Relaxed structures from a DFT study of CHCC adsorbed on Si-terminated CoSi2(111) precovered with 16.1 Si per nm²

They can include metastable forms and reference structures, such as a clean host or a free molecule. Learned potentials proposed many of the starting structures, and made any amorphous part.

A slab (C3Co36HSi90), relaxed in rev-vdW-DF2 with the first 54 atoms held:
130
Lattice="11.3475 0 0 -5.6737 9.8272 0 0 0 30" pbc="T T F"
Si 0 2.184 6
Si 3.783 2.184 6
Si 7.565 2.184 6
Si -1.891 5.46 6
Si 1.891 5.46 6
Si 5.674 5.46 6
Si -3.782 8.735 6
Si 0 8.735 6
Si 3.783 8.735 6
Co 1.891 1.092 6.772
Co 5.674 1.092 6.772
Co 9.456 1.092 6.772
Co 0 4.368 6.772
Co 3.783 4.368 6.772
Co 7.565 4.368 6.772
Co -1.891 7.643 6.772
Co 1.891 7.643 6.772
Co 5.674 7.643 6.772
Si 0 0 7.544
Si 3.783 0 7.544
Si 7.565 0 7.544
Si -1.891 3.276 7.544
Si 1.891 3.276 7.544
Si 5.674 3.276 7.544
Si -3.783 6.552 7.544
Si 0 6.552 7.544
Si 3.783 6.552 7.544
Si 1.891 1.092 9.088
Si 5.674 1.092 9.088
Si 9.456 1.092 9.088
Si 0 4.368 9.088
Si 3.783 4.368 9.088
Si 7.565 4.368 9.088
Si -1.891 7.643 9.088
Si 1.891 7.643 9.088
Si 5.674 7.643 9.088
Co 0 0 9.861
Co 3.783 0 9.861
Co 7.565 0 9.861
Co -1.891 3.276 9.861
Co 1.891 3.276 9.861
Co 5.674 3.276 9.861
Co -3.783 6.552 9.861
Co 0 6.552 9.861
Co 3.783 6.552 9.861
Si 0 2.184 10.633
Si 3.783 2.184 10.633
Si 7.565 2.184 10.633
Si -1.891 5.46 10.633
Si 1.891 5.46 10.633
Si 5.674 5.46 10.633
Si -3.782 8.735 10.633
Si 0 8.735 10.633
Si 3.783 8.735 10.633
Si -1.853 3.271 12.185
Si 1.914 3.263 12.18
Si 5.703 3.263 12.183
Si -3.754 6.535 12.184
Si 0.029 6.526 12.185
Si 3.809 6.535 12.181
Si -5.646 9.812 12.182
Si -1.867 9.807 12.184
Si 1.918 9.809 12.182
Co 3.801 2.173 12.932
Co 7.6 2.179 12.933
Co 5.697 5.443 12.949
Co 0.018 8.709 12.942
Co 3.806 8.72 12.949
Co 0.027 2.171 12.953
Co 1.918 5.442 12.956
Co -1.87 5.455 12.968
Co -3.757 8.72 12.952
Si 1.903 1.08 13.713
Si 5.699 1.079 13.668
Si 9.482 1.078 13.704
Si 0.017 4.359 13.721
Si 3.798 4.361 13.717
Si 7.588 4.363 13.723
Si -1.876 7.633 13.742
Si 1.913 7.628 13.706
Si 5.69 7.634 13.708
Si 3.777 2.183 15.206
Si 7.626 2.175 15.216
Si 5.691 5.476 15.239
Si -3.787 8.71 15.246
Si 0.035 8.702 15.229
Si 0.021 2.175 15.253
Si 1.911 5.443 15.258
Si -1.874 5.464 15.276
Si 3.798 8.723 15.25
Co 5.715 1.091 15.987
Co 1.918 1.075 16.078
Co 9.481 1.085 16.052
Co 3.811 4.345 16.089
Co 0.019 4.361 16.063
Co 7.58 4.366 16.09
Co 1.907 7.627 16.052
Co 5.687 7.633 16.064
Co -1.88 7.659 16.131
Si 3.831 0.02 16.592
Si 5.703 3.255 16.556
Si -1.875 3.264 16.794
Si 1.901 3.264 16.805
Si -3.781 6.549 16.812
Si 0.015 6.543 16.807
Si 3.79 6.541 16.791
Si -5.667 9.815 16.789
Si 1.908 9.817 16.761
Si 5.637 1.067 18.271
Si 1.83 1.07 18.392
Si 9.423 1.066 18.376
Si -0.016 4.341 18.392
Si 3.746 4.344 18.416
Si 7.544 4.332 18.429
Si 1.873 7.627 18.378
Si 5.644 7.621 18.387
Si -1.913 7.591 18.478
Si 1.847 3.244 19.439
Si 5.641 3.225 19.378
Si 9.446 3.24 19.431
Si 0.006 6.508 19.447
Si 3.747 6.538 19.427
Si 7.509 6.512 19.442
Si -1.953 9.804 19.37
Si 1.829 9.817 19.386
Si 5.615 9.795 19.432
C 4.002 0.684 20.997
C 5.554 2.755 21.169
C 4.747 1.671 21.264
H 6.202 3.142 21.958

A slab (C3Co36HSi90), relaxed in rev-vdW-DF2 with the first 54 atoms held:
130
Lattice="11.3475 0 0 -5.6737 9.8272 0 0 0 30" pbc="T T F"
Si 0 2.184 6
Si 3.783 2.184 6
Si 7.565 2.184 6
Si -1.891 5.46 6
Si 1.891 5.46 6
Si 5.674 5.46 6
Si -3.782 8.735 6
Si 0 8.735 6
Si 3.783 8.735 6
Co 1.891 1.092 6.772
Co 5.674 1.092 6.772
Co 9.456 1.092 6.772
Co 0 4.368 6.772
Co 3.783 4.368 6.772
Co 7.565 4.368 6.772
Co -1.891 7.643 6.772
Co 1.891 7.643 6.772
Co 5.674 7.643 6.772
Si 0 0 7.544
Si 3.783 0 7.544
Si 7.565 0 7.544
Si -1.891 3.276 7.544
Si 1.891 3.276 7.544
Si 5.674 3.276 7.544
Si -3.783 6.552 7.544
Si 0 6.552 7.544
Si 3.783 6.552 7.544
Si 1.891 1.092 9.088
Si 5.674 1.092 9.088
Si 9.456 1.092 9.088
Si 0 4.368 9.088
Si 3.783 4.368 9.088
Si 7.565 4.368 9.088
Si -1.891 7.643 9.088
Si 1.891 7.643 9.088
Si 5.674 7.643 9.088
Co 0 0 9.861
Co 3.783 0 9.861
Co 7.565 0 9.861
Co -1.891 3.276 9.861
Co 1.891 3.276 9.861
Co 5.674 3.276 9.861
Co -3.783 6.552 9.861
Co 0 6.552 9.861
Co 3.783 6.552 9.861
Si 0 2.184 10.633
Si 3.783 2.184 10.633
Si 7.565 2.184 10.633
Si -1.891 5.46 10.633
Si 1.891 5.46 10.633
Si 5.674 5.46 10.633
Si -3.782 8.735 10.633
Si 0 8.735 10.633
Si 3.783 8.735 10.633
Si -1.86 3.271 12.178
Si 1.906 3.288 12.185
Si 5.686 3.273 12.175
Si -3.767 6.536 12.181
Si 0.037 6.524 12.187
Si 3.799 6.537 12.184
Si -5.661 9.814 12.182
Si -1.874 9.816 12.179
Si 1.914 9.805 12.178
Co 0.021 2.183 12.947
Co 3.784 2.192 12.938
Co 7.592 2.178 12.911
Co -1.863 5.446 12.944
Co -3.767 8.724 12.945
Co 0.025 8.702 12.935
Co 5.681 5.447 12.964
Co 1.923 5.46 13.016
Co 3.791 8.717 12.965
Si 5.681 1.08 13.622
Si 1.901 1.082 13.702
Si 9.478 1.082 13.691
Si 0.024 4.365 13.741
Si 7.58 4.367 13.691
Si -1.88 7.632 13.7
Si 5.688 7.636 13.713
Si 3.798 4.363 13.773
Si 1.907 7.638 13.773
Si 0.033 2.184 15.233
Si 3.744 2.188 15.221
Si 7.568 2.176 15.165
Si -1.866 5.475 15.23
Si -3.79 8.721 15.24
Si -0.007 8.687 15.219
Si 1.931 5.474 15.332
Si 5.675 5.474 15.257
Si 3.801 8.715 15.259
Co 5.649 1.069 15.914
Co 9.457 1.098 16.049
Co 7.578 4.354 16.048
Co 1.88 1.089 16.06
Co 0.02 4.371 16.119
Co -1.89 7.623 16.059
Co 5.675 7.637 16.073
Co 3.829 4.339 16.2
Co 1.896 7.688 16.205
Si 7.548 0.055 16.604
Si 5.719 3.225 16.601
Si -1.882 3.275 16.555
Si -1.916 9.805 16.703
Si 1.908 3.257 16.838
Si -3.78 6.545 16.772
Si -0.003 6.566 16.836
Si 5.673 9.822 16.774
Si 3.795 6.552 16.864
Si 5.58 1.032 18.128
Si 1.894 1.088 18.382
Si 9.497 1.136 18.357
Si 7.634 4.37 18.358
Si -1.887 7.64 18.38
Si 5.708 7.657 18.397
Si 0.131 4.439 18.452
Si 3.881 4.319 18.573
Si 1.9 7.733 18.573
Si -1.758 3.342 19.32
Si 0.014 0.004 19.43
Si 3.802 0.003 19.394
Si 7.462 0.303 19.379
Si 5.901 3.024 19.379
Si -3.763 6.553 19.426
Si 3.836 6.573 19.449
Si 1.947 3.242 19.487
Si 0 6.605 19.495
C 7.004 1.845 20.538
C 8.028 2.435 21.11
C 9.168 3.092 21.152
H -1.603 3.417 22.018

A slab (C3Co36HSi90), relaxed in rev-vdW-DF2 with the first 54 atoms held:
130
Lattice="11.3475 0 0 -5.6737 9.8272 0 0 0 30" pbc="T T F"
Si 0 2.184 6
Si 3.783 2.184 6
Si 7.565 2.184 6
Si -1.891 5.46 6
Si 1.891 5.46 6
Si 5.674 5.46 6
Si -3.782 8.735 6
Si 0 8.735 6
Si 3.783 8.735 6
Co 1.891 1.092 6.772
Co 5.674 1.092 6.772
Co 9.456 1.092 6.772
Co 0 4.368 6.772
Co 3.783 4.368 6.772
Co 7.565 4.368 6.772
Co -1.891 7.643 6.772
Co 1.891 7.643 6.772
Co 5.674 7.643 6.772
Si 0 0 7.544
Si 3.783 0 7.544
Si 7.565 0 7.544
Si -1.891 3.276 7.544
Si 1.891 3.276 7.544
Si 5.674 3.276 7.544
Si -3.783 6.552 7.544
Si 0 6.552 7.544
Si 3.783 6.552 7.544
Si 1.891 1.092 9.088
Si 5.674 1.092 9.088
Si 9.456 1.092 9.088
Si 0 4.368 9.088
Si 3.783 4.368 9.088
Si 7.565 4.368 9.088
Si -1.891 7.643 9.088
Si 1.891 7.643 9.088
Si 5.674 7.643 9.088
Co 0 0 9.861
Co 3.783 0 9.861
Co 7.565 0 9.861
Co -1.891 3.276 9.861
Co 1.891 3.276 9.861
Co 5.674 3.276 9.861
Co -3.783 6.552 9.861
Co 0 6.552 9.861
Co 3.783 6.552 9.861
Si 0 2.184 10.633
Si 3.783 2.184 10.633
Si 7.565 2.184 10.633
Si -1.891 5.46 10.633
Si 1.891 5.46 10.633
Si 5.674 5.46 10.633
Si -3.782 8.735 10.633
Si 0 8.735 10.633
Si 3.783 8.735 10.633
Si -1.862 3.268 12.18
Si 1.897 3.284 12.181
Si 5.693 3.273 12.176
Si -3.764 6.533 12.182
Si 0.031 6.516 12.184
Si 3.804 6.539 12.183
Si -5.66 9.813 12.182
Si -1.873 9.812 12.178
Si 1.917 9.807 12.18
Co 3.78 2.193 12.927
Co 7.597 2.179 12.925
Co -3.764 8.723 12.944
Co 0.026 8.695 12.927
Co 0.014 2.174 12.955
Co -1.871 5.442 12.952
Co 5.689 5.445 12.963
Co 1.925 5.459 13.001
Co 3.795 8.722 12.965
Si 5.685 1.081 13.602
Si 1.893 1.087 13.705
Si 9.477 1.083 13.719
Si 0.02 4.361 13.728
Si 7.584 4.363 13.72
Si -1.879 7.62 13.705
Si 5.684 7.632 13.71
Si 3.8 4.369 13.754
Si 1.915 7.633 13.755
Si 3.739 2.214 15.201
Si 7.599 2.193 15.196
Si -3.813 8.703 15.226
Si 0.013 8.665 15.201
Si 0.005 2.189 15.254
Si -1.874 5.443 15.253
Si 1.932 5.472 15.314
Si 5.686 5.469 15.259
Si 3.806 8.721 15.26
Co 5.645 1.067 15.88
Co 1.877 1.08 16.07
Co 9.454 1.096 16.095
Co 7.579 4.349 16.097
Co 0.026 4.372 16.069
Co -1.897 7.621 16.074
Co 5.678 7.635 16.075
Co 3.829 4.346 16.173
Co 1.903 7.681 16.18
Si -1.906 9.809 16.477
Si 7.536 0.045 16.596
Si 5.706 3.22 16.6
Si -1.857 3.286 16.808
Si 1.908 3.263 16.821
Si 3.794 6.548 16.847
Si 7.561 6.542 16.79
Si 0.005 6.556 16.823
Si 5.671 9.813 16.789
Si 5.588 1.029 18.076
Si 1.875 1.084 18.402
Si 9.514 1.176 18.42
Si 0.086 4.404 18.392
Si 7.678 4.355 18.424
Si -1.897 7.604 18.406
Si 5.693 7.64 18.398
Si 3.878 4.298 18.545
Si 1.887 7.73 18.548
Si -1.876 9.815 19.297
Si 7.508 0.304 19.356
Si 5.93 3.046 19.362
Si 3.816 6.552 19.435
Si 5.675 9.815 19.449
Si -1.758 3.337 19.482
Si 1.915 3.253 19.454
Si 7.567 6.534 19.456
Si 0.004 6.557 19.464
C 6.474 1.527 20.519
C 4.307 0.281 21.11
C 5.45 0.938 21.111
H -1.951 9.771 21.968

A slab (Co36Si90), relaxed in rev-vdW-DF2 with the first 54 atoms held:
126
Lattice="11.3475 0 0 -5.6737 9.8272 0 0 0 30" pbc="T T F"
Si 0 2.184 6
Si 3.783 2.184 6
Si 7.565 2.184 6
Si -1.891 5.46 6
Si 1.891 5.46 6
Si 5.674 5.46 6
Si -3.782 8.735 6
Si 0 8.735 6
Si 3.783 8.735 6
Co 1.891 1.092 6.772
Co 5.674 1.092 6.772
Co 9.456 1.092 6.772
Co 0 4.368 6.772
Co 3.783 4.368 6.772
Co 7.565 4.368 6.772
Co -1.891 7.643 6.772
Co 1.891 7.643 6.772
Co 5.674 7.643 6.772
Si 0 0 7.544
Si 3.783 0 7.544
Si 7.565 0 7.544
Si -1.891 3.276 7.544
Si 1.891 3.276 7.544
Si 5.674 3.276 7.544
Si -3.783 6.552 7.544
Si 0 6.552 7.544
Si 3.783 6.552 7.544
Si 1.891 1.092 9.088
Si 5.674 1.092 9.088
Si 9.456 1.092 9.088
Si 0 4.368 9.088
Si 3.783 4.368 9.088
Si 7.565 4.368 9.088
Si -1.891 7.643 9.088
Si 1.891 7.643 9.088
Si 5.674 7.643 9.088
Co 0 0 9.861
Co 3.783 0 9.861
Co 7.565 0 9.861
Co -1.891 3.276 9.861
Co 1.891 3.276 9.861
Co 5.674 3.276 9.861
Co -3.783 6.552 9.861
Co 0 6.552 9.861
Co 3.783 6.552 9.861
Si 0 2.184 10.633
Si 3.783 2.184 10.633
Si 7.565 2.184 10.633
Si -1.891 5.46 10.633
Si 1.891 5.46 10.633
Si 5.674 5.46 10.633
Si -3.782 8.735 10.633
Si 0 8.735 10.633
Si 3.783 8.735 10.633
Si -1.855 3.254 12.185
Si 1.928 3.254 12.184
Si 5.71 3.254 12.184
Si -3.746 6.53 12.184
Si 0.036 6.53 12.184
Si 3.819 6.53 12.184
Si -5.637 9.806 12.184
Si -1.855 9.806 12.184
Si 1.928 9.806 12.184
Co 0.031 2.166 12.948
Co 3.814 2.165 12.948
Co 7.596 2.165 12.948
Co -1.861 5.441 12.948
Co 1.922 5.441 12.948
Co 5.705 5.441 12.948
Co -3.752 8.717 12.947
Co 0.031 8.718 12.948
Co 3.813 8.717 12.948
Si 1.915 1.077 13.709
Si 5.698 1.077 13.71
Si 9.48 1.077 13.71
Si 0.024 4.353 13.71
Si 3.807 4.353 13.71
Si 7.589 4.353 13.71
Si -1.867 7.629 13.709
Si 1.915 7.629 13.71
Si 5.698 7.628 13.709
Si -3.75 8.716 15.25
Si 0.032 2.164 15.25
Si 3.816 2.164 15.251
Si 7.597 2.164 15.251
Si -1.859 5.439 15.25
Si 1.924 5.439 15.251
Si 5.707 5.439 15.251
Si 0.033 8.716 15.251
Si 3.815 8.716 15.25
Co 1.922 1.073 16.049
Co -1.86 7.624 16.049
Co 5.705 7.624 16.049
Co 5.705 1.073 16.052
Co 9.486 1.073 16.051
Co 0.03 4.348 16.05
Co 3.814 4.348 16.051
Co 7.595 4.348 16.051
Co 1.922 7.625 16.051
Si -1.864 3.259 16.779
Si 1.919 3.259 16.777
Si 5.701 3.259 16.779
Si -3.755 6.534 16.777
Si 0.028 6.535 16.777
Si 3.81 6.535 16.777
Si -5.646 9.81 16.776
Si -1.863 9.81 16.778
Si 1.919 9.81 16.779
Si 1.926 1.074 18.373
Si 5.709 1.075 18.376
Si 9.492 1.073 18.375
Si 3.818 4.35 18.375
Si 0.035 4.35 18.374
Si 7.599 4.351 18.375
Si -1.857 7.626 18.374
Si 1.926 7.626 18.375
Si 5.709 7.626 18.373
Si -1.857 3.259 19.409
Si 1.926 3.259 19.41
Si 5.708 3.26 19.412
Si -3.748 6.536 19.41
Si 0.034 6.535 19.41
Si 3.817 6.535 19.409
Si -5.638 9.81 19.411
Si -1.857 9.81 19.41
Si 1.926 9.81 19.412
